Relaxed structures from a DFT study of the ligand transfer F* + AlCl(CH3)2 → CH3* + AlFCl(CH3), which hands CH3 to a top Sn atom (originally bonded to 5 O and 1 F) on fluorinated rutile SnO2(110), with 9.3 F per nm²

They can include metastable forms and reference structures, such as a clean host or a free molecule. Learned potentials proposed many of the starting structures, and made any amorphous part.

A slab (AlC2ClF24H6O84Sn48, net moment 0.2 μB), relaxed in r2SCAN+rVV10 with the first 78 atoms held:
166
Lattice="11.7086 0 0 4.0184 10.9974 0 0 0 30" pbc="T T F"
F 2.622 1.834 6.001
F 5.241 3.667 6.001
F 7.865 5.499 6.001
F 10.487 7.33 6.001
F 13.108 9.16 6
F 4.019 10.996 6
F 7.162 0.92 6.77
F 9.783 2.751 6.77
F 12.404 4.586 6.769
F 3.317 6.419 6.77
F 5.939 8.251 6.77
F 8.559 10.085 6.769
Sn 11.705 0.003 7.896
Sn 2.618 1.837 7.897
Sn 5.239 3.67 7.898
Sn 7.86 5.502 7.898
Sn 10.481 7.336 7.897
Sn 13.102 9.168 7.897
O 9.626 0.187 8.003
O 4.697 1.655 8.011
O 12.247 2.02 8.004
O 7.318 3.487 8.01
O 3.159 3.853 8.006
O 9.939 5.321 8.011
O 5.781 5.686 8.006
O 12.56 7.154 8.012
O 8.402 7.519 8.005
O 3.473 8.987 8.01
O 11.023 9.352 8.005
O 6.094 10.82 8.011
Sn 5.851 0.004 8.1
Sn 8.472 1.837 8.101
Sn 11.093 3.67 8.098
Sn 13.714 5.503 8.1
Sn 4.627 7.336 8.1
Sn 7.248 9.169 8.099
O 7.161 0.921 9.353
O 9.782 2.755 9.352
O 12.402 4.587 9.352
O 3.316 6.42 9.352
O 5.937 8.254 9.352
O 8.558 10.087 9.352
O 11.704 0.006 9.982
O 2.617 1.838 9.983
O 5.239 3.671 9.983
O 7.86 5.503 9.983
O 10.481 7.336 9.983
O 13.102 9.17 9.983
Sn 1.308 0.92 11.277
Sn 3.929 2.753 11.277
Sn 6.55 4.586 11.278
Sn 9.171 6.419 11.278
Sn 11.792 8.252 11.277
Sn 14.413 10.085 11.277
O 9.217 0.772 11.363
Sn 7.162 0.921 11.416
O 5.106 1.071 11.364
O 11.839 2.604 11.364
Sn 9.783 2.753 11.415
O 7.727 2.903 11.363
O 2.751 4.437 11.364
Sn 12.404 4.586 11.414
O 10.348 4.736 11.364
O 5.373 6.27 11.362
Sn 3.317 6.42 11.415
O 12.969 6.569 11.362
O 7.994 8.103 11.363
Sn 5.938 8.252 11.415
O 3.882 8.402 11.363
O 10.614 9.936 11.362
Sn 8.559 10.085 11.415
O 6.503 10.235 11.362
O 11.706 0.004 12.594
O 2.618 1.837 12.595
O 5.239 3.671 12.595
O 7.86 5.504 12.595
O 10.482 7.336 12.595
O 13.102 9.169 12.594
O 7.169 0.929 13.452
O 9.793 2.762 13.466
O 12.404 4.587 13.469
O 3.317 6.42 13.47
O 5.926 8.246 13.467
O 8.547 10.081 13.452
Sn 11.705 0.005 14.632
Sn 2.616 1.838 14.629
Sn 5.239 3.672 14.629
Sn 7.86 5.504 14.633
Sn 10.482 7.337 14.632
Sn 13.101 9.169 14.631
Sn 5.85 0.005 14.723
O 9.649 0.156 14.714
O 4.675 1.686 14.706
O 12.27 1.986 14.721
O 7.297 3.52 14.714
O 3.185 3.817 14.726
O 9.915 5.356 14.727
O 5.805 5.653 14.722
O 12.535 7.189 14.723
O 8.424 7.487 14.714
O 3.448 9.021 14.728
O 11.043 9.323 14.699
O 6.071 10.851 14.715
Sn 8.483 1.845 14.754
Sn 11.097 3.674 14.789
Sn 13.714 5.504 14.782
Sn 4.623 7.334 14.791
Sn 7.237 9.161 14.757
O 7.157 0.914 16.05
O 9.772 2.745 16.102
O 12.404 4.587 16.099
O 3.316 6.419 16.099
O 5.95 8.26 16.105
O 8.567 10.089 16.052
O 11.705 0.009 16.726
O 2.629 1.815 16.719
O 5.256 3.651 16.718
O 7.858 5.505 16.726
O 10.467 7.368 16.724
O 13.075 9.193 16.723
Sn 1.305 0.927 17.972
Sn 3.919 2.768 17.95
Sn 6.544 4.592 17.969
Sn 9.175 6.419 17.966
Sn 11.797 8.244 17.981
Sn 14.413 10.08 17.961
Sn 7.161 0.925 18.075
O 5.09 1.095 18.118
O 11.855 2.569 18.101
O 7.682 2.91 18.144
O 2.771 4.408 18.083
O 10.32 4.763 18.092
O 5.398 6.241 18.098
O 12.947 6.601 18.089
O 3.865 8.437 18.089
Sn 8.555 10.088 18.08
O 6.512 10.281 18.145
O 9.204 0.73 18.151
Sn 9.785 2.757 18.177
Sn 12.403 4.589 18.178
Sn 3.314 6.421 18.178
O 8.038 8.103 18.151
Sn 5.934 8.251 18.183
O 10.627 9.919 18.152
F 11.701 0.004 19.313
F 2.637 1.836 19.315
F 5.236 3.652 19.315
F 7.86 5.502 19.311
F 10.479 7.328 19.313
F 13.111 9.173 19.312
F 6.952 0.83 20.145
F 9.724 2.718 20.09
F 12.394 4.57 20.082
F 3.327 6.422 20.082
F 5.983 8.296 20.091
F 8.727 10.269 20.145
Al 9.925 10.938 21.305
H 4.609 2.031 21.916
Cl 11.058 9.266 21.899
H 9.624 0.688 21.999
H 8.597 2.174 22.435
C 5.017 1.181 22.47
C 8.901 1.16 22.645
H 4.183 0.704 22.99
H 5.687 1.584 23.232
H 8.533 0.638 23.515

A slab (AlC2ClF24H6O84Sn48), relaxed in r2SCAN+rVV10 with the first 78 atoms held:
166
Lattice="11.7086 0 0 4.0184 10.9974 0 0 0 30" pbc="T T F"
F 2.622 1.834 6.001
F 5.241 3.667 6.001
F 7.865 5.499 6.001
F 10.487 7.33 6.001
F 13.108 9.16 6
F 4.019 10.996 6
F 7.162 0.92 6.77
F 9.783 2.751 6.77
F 12.404 4.586 6.769
F 3.317 6.419 6.77
F 5.939 8.251 6.77
F 8.559 10.085 6.769
Sn 11.705 0.003 7.896
Sn 2.618 1.837 7.897
Sn 5.239 3.67 7.898
Sn 7.86 5.502 7.898
Sn 10.481 7.336 7.897
Sn 13.102 9.168 7.897
O 9.626 0.187 8.003
O 4.697 1.655 8.011
O 12.247 2.02 8.004
O 7.318 3.487 8.01
O 3.159 3.853 8.006
O 9.939 5.321 8.011
O 5.781 5.686 8.006
O 12.56 7.154 8.012
O 8.402 7.519 8.005
O 3.473 8.987 8.01
O 11.023 9.352 8.005
O 6.094 10.82 8.011
Sn 5.851 0.004 8.1
Sn 8.472 1.837 8.101
Sn 11.093 3.67 8.098
Sn 13.714 5.503 8.1
Sn 4.627 7.336 8.1
Sn 7.248 9.169 8.099
O 7.161 0.921 9.353
O 9.782 2.755 9.352
O 12.402 4.587 9.352
O 3.316 6.42 9.352
O 5.937 8.254 9.352
O 8.558 10.087 9.352
O 11.704 0.006 9.982
O 2.617 1.838 9.983
O 5.239 3.671 9.983
O 7.86 5.503 9.983
O 10.481 7.336 9.983
O 13.102 9.17 9.983
Sn 1.308 0.92 11.277
Sn 3.929 2.753 11.277
Sn 6.55 4.586 11.278
Sn 9.171 6.419 11.278
Sn 11.792 8.252 11.277
Sn 14.413 10.085 11.277
O 9.217 0.772 11.363
Sn 7.162 0.921 11.416
O 5.106 1.071 11.364
O 11.839 2.604 11.364
Sn 9.783 2.753 11.415
O 7.727 2.903 11.363
O 2.751 4.437 11.364
Sn 12.404 4.586 11.414
O 10.348 4.736 11.364
O 5.373 6.27 11.362
Sn 3.317 6.42 11.415
O 12.969 6.569 11.362
O 7.994 8.103 11.363
Sn 5.938 8.252 11.415
O 3.882 8.402 11.363
O 10.614 9.936 11.362
Sn 8.559 10.085 11.415
O 6.503 10.235 11.362
O 11.706 0.004 12.594
O 2.618 1.837 12.595
O 5.239 3.671 12.595
O 7.86 5.504 12.595
O 10.482 7.336 12.595
O 13.102 9.169 12.594
O 7.162 0.918 13.451
O 9.793 2.758 13.458
O 12.406 4.587 13.463
O 3.316 6.42 13.463
O 5.937 8.253 13.464
O 8.55 10.079 13.459
Sn 11.706 0.004 14.63
Sn 2.618 1.837 14.628
Sn 5.242 3.672 14.632
Sn 7.858 5.502 14.636
Sn 10.481 7.335 14.63
Sn 13.103 9.168 14.628
Sn 5.844 0 14.749
O 9.648 0.155 14.696
O 4.675 1.688 14.697
Sn 8.478 1.841 14.746
O 12.271 1.987 14.705
O 7.298 3.518 14.689
O 3.186 3.819 14.711
O 9.915 5.353 14.707
O 5.805 5.652 14.702
O 12.536 7.188 14.704
O 8.425 7.484 14.711
O 3.449 9.021 14.705
O 11.045 9.319 14.698
O 6.071 10.852 14.705
Sn 11.097 3.673 14.779
Sn 13.716 5.504 14.778
Sn 4.626 7.336 14.777
Sn 7.245 9.166 14.782
O 7.16 0.925 16.042
O 9.773 2.749 16.078
O 12.402 4.59 16.082
O 3.318 6.421 16.083
O 5.937 8.251 16.086
O 8.566 10.094 16.082
O 11.695 0.011 16.707
O 2.629 1.824 16.703
O 5.263 3.66 16.711
O 7.858 5.48 16.717
O 10.477 7.346 16.706
O 13.095 9.178 16.705
Sn 3.926 2.761 17.939
Sn 9.169 6.418 17.95
Sn 1.308 0.92 17.951
Sn 6.548 4.586 17.991
Sn 11.796 8.249 17.951
Sn 14.415 10.079 17.951
O 9.215 0.728 18.088
Sn 7.162 0.92 18.078
O 5.108 1.11 18.102
O 11.863 2.569 18.058
O 7.694 2.912 18.118
O 2.772 4.407 18.058
O 10.321 4.762 18.077
O 5.396 6.236 18.08
O 12.945 6.602 18.067
O 8.021 8.076 18.068
O 3.861 8.435 18.066
O 10.653 9.923 18.091
O 6.485 10.271 18.073
Sn 9.79 2.752 18.151
Sn 12.405 4.588 18.162
Sn 3.317 6.419 18.166
Sn 5.938 8.251 18.167
Sn 8.557 10.084 18.158
F 11.695 0.01 19.29
F 2.625 1.837 19.282
F 5.205 3.664 19.293
F 7.872 5.515 19.296
F 10.48 7.348 19.287
F 13.098 9.175 19.297
F 7.175 0.874 20.112
F 9.787 2.659 20.058
F 12.394 4.568 20.063
F 3.304 6.439 20.068
F 5.958 8.283 20.068
F 8.624 10.12 20.067
Al 7.313 1.4 21.845
Cl 7.124 3.519 21.762
H 9.806 1.133 21.889
H 4.853 0.922 22.197
H 13.046 10.544 22.259
C 9.03 0.619 22.459
H 9.83 10.47 22.641
C 5.733 0.554 22.728
H 9.152 0.799 23.527
H 5.73 0.873 23.77

A slab (AlC2ClF24H6O84Sn48, net moment 0.2 μB), relaxed in r2SCAN+rVV10 with the first 78 atoms held:
166
Lattice="11.7086 0 0 4.0184 10.9974 0 0 0 30" pbc="T T F"
F 2.622 1.834 6.001
F 5.241 3.667 6.001
F 7.865 5.499 6.001
F 10.487 7.33 6.001
F 13.108 9.16 6
F 4.019 10.996 6
F 7.162 0.92 6.77
F 9.783 2.751 6.77
F 12.404 4.586 6.769
F 3.317 6.419 6.77
F 5.939 8.251 6.77
F 8.559 10.085 6.769
Sn 11.705 0.003 7.896
Sn 2.618 1.837 7.897
Sn 5.239 3.67 7.898
Sn 7.86 5.502 7.898
Sn 10.481 7.336 7.897
Sn 13.102 9.168 7.897
O 9.626 0.187 8.003
O 4.697 1.655 8.011
O 12.247 2.02 8.004
O 7.318 3.487 8.01
O 3.159 3.853 8.006
O 9.939 5.321 8.011
O 5.781 5.686 8.006
O 12.56 7.154 8.012
O 8.402 7.519 8.005
O 3.473 8.987 8.01
O 11.023 9.352 8.005
O 6.094 10.82 8.011
Sn 5.851 0.004 8.1
Sn 8.472 1.837 8.101
Sn 11.093 3.67 8.098
Sn 13.714 5.503 8.1
Sn 4.627 7.336 8.1
Sn 7.248 9.169 8.099
O 7.161 0.921 9.353
O 9.782 2.755 9.352
O 12.402 4.587 9.352
O 3.316 6.42 9.352
O 5.937 8.254 9.352
O 8.558 10.087 9.352
O 11.704 0.006 9.982
O 2.617 1.838 9.983
O 5.239 3.671 9.983
O 7.86 5.503 9.983
O 10.481 7.336 9.983
O 13.102 9.17 9.983
Sn 1.308 0.92 11.277
Sn 3.929 2.753 11.277
Sn 6.55 4.586 11.278
Sn 9.171 6.419 11.278
Sn 11.792 8.252 11.277
Sn 14.413 10.085 11.277
O 9.217 0.772 11.363
Sn 7.162 0.921 11.416
O 5.106 1.071 11.364
O 11.839 2.604 11.364
Sn 9.783 2.753 11.415
O 7.727 2.903 11.363
O 2.751 4.437 11.364
Sn 12.404 4.586 11.414
O 10.348 4.736 11.364
O 5.373 6.27 11.362
Sn 3.317 6.42 11.415
O 12.969 6.569 11.362
O 7.994 8.103 11.363
Sn 5.938 8.252 11.415
O 3.882 8.402 11.363
O 10.614 9.936 11.362
Sn 8.559 10.085 11.415
O 6.503 10.235 11.362
O 11.706 0.004 12.594
O 2.618 1.837 12.595
O 5.239 3.671 12.595
O 7.86 5.504 12.595
O 10.482 7.336 12.595
O 13.102 9.169 12.594
O 7.154 0.913 13.452
O 9.793 2.759 13.452
O 12.415 4.593 13.466
O 3.316 6.42 13.47
O 5.937 8.252 13.469
O 8.549 10.077 13.465
Sn 11.707 0.004 14.628
Sn 2.618 1.837 14.631
Sn 5.24 3.671 14.632
Sn 7.859 5.503 14.633
Sn 10.481 7.335 14.632
Sn 13.102 9.167 14.628
O 9.648 0.156 14.705
O 4.674 1.686 14.713
Sn 8.473 1.837 14.723
O 12.271 1.989 14.713
O 7.298 3.517 14.699
O 3.184 3.818 14.727
O 9.917 5.353 14.714
O 5.806 5.65 14.723
O 12.536 7.187 14.722
O 8.426 7.484 14.726
O 3.448 9.022 14.725
O 11.044 9.319 14.713
O 6.071 10.853 14.721
Sn 11.104 3.678 14.757
Sn 13.718 5.505 14.788
Sn 4.627 7.336 14.782
Sn 7.244 9.166 14.788
Sn 9.858 10.994 14.754
O 7.166 0.927 16.05
O 9.774 2.751 16.051
O 12.392 4.58 16.103
O 3.316 6.42 16.098
O 5.938 8.252 16.099
O 8.569 10.095 16.101
O 11.694 0.027 16.718
O 2.62 1.834 16.725
O 5.264 3.646 16.723
O 7.873 5.473 16.724
O 10.481 7.335 16.725
O 13.084 9.189 16.718
Sn 1.309 0.915 17.971
Sn 3.928 2.76 17.962
Sn 6.543 4.595 17.98
Sn 9.165 6.421 17.967
Sn 11.796 8.248 17.968
Sn 14.423 10.072 17.95
O 9.234 0.748 18.115
Sn 7.163 0.917 18.077
O 11.828 2.56 18.142
Sn 9.785 2.752 18.078
O 7.713 2.92 18.148
O 2.768 4.403 18.09
O 10.303 4.738 18.146
O 5.394 6.239 18.087
O 12.943 6.598 18.096
O 8.021 8.077 18.094
O 3.861 8.431 18.081
O 10.658 9.929 18.146
O 6.485 10.27 18.097
O 5.119 1.112 18.151
Sn 12.407 4.589 18.181
Sn 3.318 6.418 18.176
Sn 5.938 8.25 18.176
Sn 8.555 10.083 18.175
F 11.686 0.007 19.314
F 2.62 1.836 19.31
F 5.233 3.668 19.312
F 7.862 5.508 19.313
F 10.481 7.338 19.311
F 13.106 9.188 19.314
F 7.388 1.002 20.147
F 9.613 2.58 20.138
F 12.356 4.546 20.089
F 3.304 6.422 20.081
F 5.945 8.268 20.081
F 8.607 10.125 20.089
Al 8.441 1.88 21.311
Cl 7.294 3.529 21.939
H 13.511 10.661 21.975
H 5.131 0.206 22.05
C 9.408 0.653 22.434
H 10.425 1.016 22.61
C 5.901 0.205 22.807
H 10.552 10.334 22.914
H 8.939 0.521 23.41
H 6.015 1.041 23.481

A slab (AlC2ClF24H6O84Sn48), relaxed in r2SCAN+rVV10 with the first 78 atoms held:
166
Lattice="11.7086 0 0 4.0184 10.9974 0 0 0 30" pbc="T T F"
F 2.622 1.834 6.001
F 5.241 3.667 6.001
F 7.865 5.499 6.001
F 10.487 7.33 6.001
F 13.108 9.16 6
F 4.019 10.996 6
F 7.162 0.92 6.77
F 9.783 2.751 6.77
F 12.404 4.586 6.769
F 3.317 6.419 6.77
F 5.939 8.251 6.77
F 8.559 10.085 6.769
Sn 11.705 0.003 7.896
Sn 2.618 1.837 7.897
Sn 5.239 3.67 7.898
Sn 7.86 5.502 7.898
Sn 10.481 7.336 7.897
Sn 13.102 9.168 7.897
O 9.626 0.187 8.003
O 4.697 1.655 8.011
O 12.247 2.02 8.004
O 7.318 3.487 8.01
O 3.159 3.853 8.006
O 9.939 5.321 8.011
O 5.781 5.686 8.006
O 12.56 7.154 8.012
O 8.402 7.519 8.005
O 3.473 8.987 8.01
O 11.023 9.352 8.005
O 6.094 10.82 8.011
Sn 5.851 0.004 8.1
Sn 8.472 1.837 8.101
Sn 11.093 3.67 8.098
Sn 13.714 5.503 8.1
Sn 4.627 7.336 8.1
Sn 7.248 9.169 8.099
O 7.161 0.921 9.353
O 9.782 2.755 9.352
O 12.402 4.587 9.352
O 3.316 6.42 9.352
O 5.937 8.254 9.352
O 8.558 10.087 9.352
O 11.704 0.006 9.982
O 2.617 1.838 9.983
O 5.239 3.671 9.983
O 7.86 5.503 9.983
O 10.481 7.336 9.983
O 13.102 9.17 9.983
Sn 1.308 0.92 11.277
Sn 3.929 2.753 11.277
Sn 6.55 4.586 11.278
Sn 9.171 6.419 11.278
Sn 11.792 8.252 11.277
Sn 14.413 10.085 11.277
O 9.217 0.772 11.363
Sn 7.162 0.921 11.416
O 5.106 1.071 11.364
O 11.839 2.604 11.364
Sn 9.783 2.753 11.415
O 7.727 2.903 11.363
O 2.751 4.437 11.364
Sn 12.404 4.586 11.414
O 10.348 4.736 11.364
O 5.373 6.27 11.362
Sn 3.317 6.42 11.415
O 12.969 6.569 11.362
O 7.994 8.103 11.363
Sn 5.938 8.252 11.415
O 3.882 8.402 11.363
O 10.614 9.936 11.362
Sn 8.559 10.085 11.415
O 6.503 10.235 11.362
O 11.706 0.004 12.594
O 2.618 1.837 12.595
O 5.239 3.671 12.595
O 7.86 5.504 12.595
O 10.482 7.336 12.595
O 13.102 9.169 12.594
O 7.161 0.919 13.452
O 9.791 2.758 13.459
O 12.406 4.587 13.462
O 3.317 6.419 13.462
O 5.938 8.251 13.463
O 8.552 10.079 13.46
Sn 11.705 0.004 14.63
Sn 2.618 1.837 14.63
Sn 5.239 3.67 14.63
Sn 7.86 5.503 14.632
Sn 10.482 7.336 14.631
Sn 13.103 9.168 14.629
O 9.648 0.155 14.698
O 4.675 1.686 14.697
Sn 8.477 1.84 14.748
O 12.271 1.987 14.706
O 7.296 3.519 14.695
O 3.185 3.818 14.708
O 9.917 5.354 14.705
O 5.805 5.651 14.708
O 12.537 7.188 14.705
O 8.426 7.485 14.709
O 3.449 9.021 14.706
O 11.046 9.32 14.699
O 6.071 10.852 14.705
Sn 5.846 0.001 14.753
Sn 11.097 3.673 14.777
Sn 13.716 5.504 14.777
Sn 4.627 7.336 14.776
Sn 7.245 9.167 14.782
O 7.161 0.925 16.05
O 9.773 2.75 16.078
O 12.402 4.589 16.084
O 3.316 6.42 16.081
O 5.936 8.252 16.083
O 8.567 10.093 16.084
O 11.694 0.015 16.709
O 2.631 1.824 16.708
O 5.253 3.653 16.709
O 7.869 5.482 16.71
O 10.479 7.347 16.71
O 13.094 9.18 16.708
Sn 1.309 0.919 17.955
Sn 3.927 2.756 17.953
Sn 6.547 4.589 17.958
Sn 9.171 6.42 17.954
Sn 11.797 8.25 17.957
Sn 14.415 10.079 17.953
O 9.218 0.732 18.099
Sn 7.163 0.919 18.092
O 5.111 1.11 18.112
O 11.86 2.569 18.066
Sn 9.79 2.754 18.145
O 7.693 2.915 18.12
O 2.775 4.403 18.061
O 10.322 4.764 18.078
O 5.396 6.236 18.064
O 12.947 6.602 18.071
O 8.017 8.069 18.062
O 3.858 8.433 18.066
O 10.655 9.925 18.098
O 6.481 10.268 18.067
Sn 12.408 4.587 18.163
Sn 3.318 6.418 18.161
Sn 5.936 8.251 18.163
Sn 8.555 10.081 18.158
F 11.692 0.011 19.294
F 2.625 1.834 19.291
F 5.234 3.669 19.3
F 7.862 5.495 19.296
F 10.481 7.347 19.292
F 13.103 9.175 19.302
F 7.198 0.902 20.128
F 9.763 2.705 20.058
F 12.395 4.57 20.065
F 3.322 6.41 20.063
F 5.941 8.259 20.064
F 8.593 10.094 20.058
H 8.033 3.714 21.345
H 6.243 3.566 21.62
H 9.931 1.132 21.926
Al 7.371 1.326 21.896
C 7.243 3.31 21.978
H 13.161 10.514 22.108
C 9.143 0.564 22.416
Cl 5.74 0.348 22.82
H 7.366 3.643 23.008
H 9.208 0.642 23.501

A slab (AlC2ClF24H6O84Sn48, net moment 0.5 μB), relaxed in r2SCAN+rVV10 with the first 78 atoms held:
166
Lattice="11.7086 0 0 4.0184 10.9974 0 0 0 30" pbc="T T F"
F 2.622 1.834 6.001
F 5.241 3.667 6.001
F 7.865 5.499 6.001
F 10.487 7.33 6.001
F 13.108 9.16 6
F 4.019 10.996 6
F 7.162 0.92 6.77
F 9.783 2.751 6.77
F 12.404 4.586 6.769
F 3.317 6.419 6.77
F 5.939 8.251 6.77
F 8.559 10.085 6.769
Sn 11.705 0.003 7.896
Sn 2.618 1.837 7.897
Sn 5.239 3.67 7.898
Sn 7.86 5.502 7.898
Sn 10.481 7.336 7.897
Sn 13.102 9.168 7.897
O 9.626 0.187 8.003
O 4.697 1.655 8.011
O 12.247 2.02 8.004
O 7.318 3.487 8.01
O 3.159 3.853 8.006
O 9.939 5.321 8.011
O 5.781 5.686 8.006
O 12.56 7.154 8.012
O 8.402 7.519 8.005
O 3.473 8.987 8.01
O 11.023 9.352 8.005
O 6.094 10.82 8.011
Sn 5.851 0.004 8.1
Sn 8.472 1.837 8.101
Sn 11.093 3.67 8.098
Sn 13.714 5.503 8.1
Sn 4.627 7.336 8.1
Sn 7.248 9.169 8.099
O 7.161 0.921 9.353
O 9.782 2.755 9.352
O 12.402 4.587 9.352
O 3.316 6.42 9.352
O 5.937 8.254 9.352
O 8.558 10.087 9.352
O 11.704 0.006 9.982
O 2.617 1.838 9.983
O 5.239 3.671 9.983
O 7.86 5.503 9.983
O 10.481 7.336 9.983
O 13.102 9.17 9.983
Sn 1.308 0.92 11.277
Sn 3.929 2.753 11.277
Sn 6.55 4.586 11.278
Sn 9.171 6.419 11.278
Sn 11.792 8.252 11.277
Sn 14.413 10.085 11.277
O 9.217 0.772 11.363
Sn 7.162 0.921 11.416
O 5.106 1.071 11.364
O 11.839 2.604 11.364
Sn 9.783 2.753 11.415
O 7.727 2.903 11.363
O 2.751 4.437 11.364
Sn 12.404 4.586 11.414
O 10.348 4.736 11.364
O 5.373 6.27 11.362
Sn 3.317 6.42 11.415
O 12.969 6.569 11.362
O 7.994 8.103 11.363
Sn 5.938 8.252 11.415
O 3.882 8.402 11.363
O 10.614 9.936 11.362
Sn 8.559 10.085 11.415
O 6.503 10.235 11.362
O 11.706 0.004 12.594
O 2.618 1.837 12.595
O 5.239 3.671 12.595
O 7.86 5.504 12.595
O 10.482 7.336 12.595
O 13.102 9.169 12.594
O 7.16 0.919 13.452
O 9.793 2.761 13.46
O 12.407 4.588 13.466
O 3.317 6.42 13.466
O 5.937 8.252 13.467
O 8.549 10.078 13.462
Sn 11.706 0.004 14.63
Sn 2.618 1.837 14.63
Sn 5.239 3.67 14.629
Sn 7.86 5.503 14.63
Sn 10.482 7.336 14.631
Sn 13.103 9.168 14.628
O 9.648 0.155 14.703
O 4.675 1.686 14.703
Sn 8.478 1.841 14.741
O 12.271 1.987 14.714
O 7.296 3.519 14.703
O 3.185 3.818 14.717
O 9.917 5.354 14.714
O 5.806 5.65 14.718
O 12.537 7.188 14.714
O 8.426 7.485 14.717
O 3.448 9.021 14.716
O 11.046 9.32 14.704
O 6.071 10.852 14.715
Sn 9.861 10.996 14.748
Sn 11.099 3.674 14.78
Sn 13.716 5.504 14.78
Sn 4.626 7.335 14.779
Sn 7.244 9.166 14.786
O 7.162 0.924 16.045
O 9.771 2.747 16.083
O 12.404 4.587 16.093
O 3.316 6.42 16.09
O 5.937 8.252 16.093
O 8.569 10.094 16.093
O 11.691 0.019 16.715
O 2.631 1.825 16.716
O 5.253 3.65 16.715
O 7.871 5.483 16.716
O 10.477 7.35 16.716
O 13.09 9.185 16.714
Sn 1.309 0.919 17.959
Sn 3.926 2.758 17.959
Sn 6.545 4.591 17.954
Sn 9.172 6.42 17.959
Sn 11.796 8.25 17.96
Sn 14.416 10.079 17.953
O 9.212 0.732 18.127
Sn 7.161 0.92 18.071
O 5.114 1.112 18.129
O 11.858 2.568 18.086
Sn 9.79 2.754 18.146
O 7.69 2.912 18.139
O 2.776 4.405 18.084
O 10.321 4.763 18.093
O 5.395 6.235 18.08
O 12.946 6.602 18.083
O 8.018 8.07 18.083
O 3.859 8.435 18.079
O 10.658 9.93 18.123
O 6.482 10.268 18.088
Sn 12.407 4.588 18.171
Sn 3.317 6.421 18.169
Sn 5.936 8.25 18.172
Sn 8.555 10.081 18.167
F 11.688 0.012 19.304
F 2.626 1.834 19.303
F 5.246 3.664 19.317
F 7.862 5.486 19.307
F 10.482 7.347 19.304
F 13.102 9.178 19.314
F 9.747 2.706 20.07
F 12.385 4.571 20.077
F 3.312 6.428 20.075
F 5.944 8.249 20.077
F 8.609 10.109 20.073
F 7.174 0.924 20.16
H 8.21 3.663 21.468
H 6.397 3.57 21.708
Al 7.314 1.298 21.882
H 9.901 1.272 21.888
C 7.39 3.307 22.084
H 13.133 10.635 22.12
C 9.176 0.682 22.437
Cl 5.745 0.352 22.888
H 7.505 3.548 23.137
H 9.229 0.795 23.516
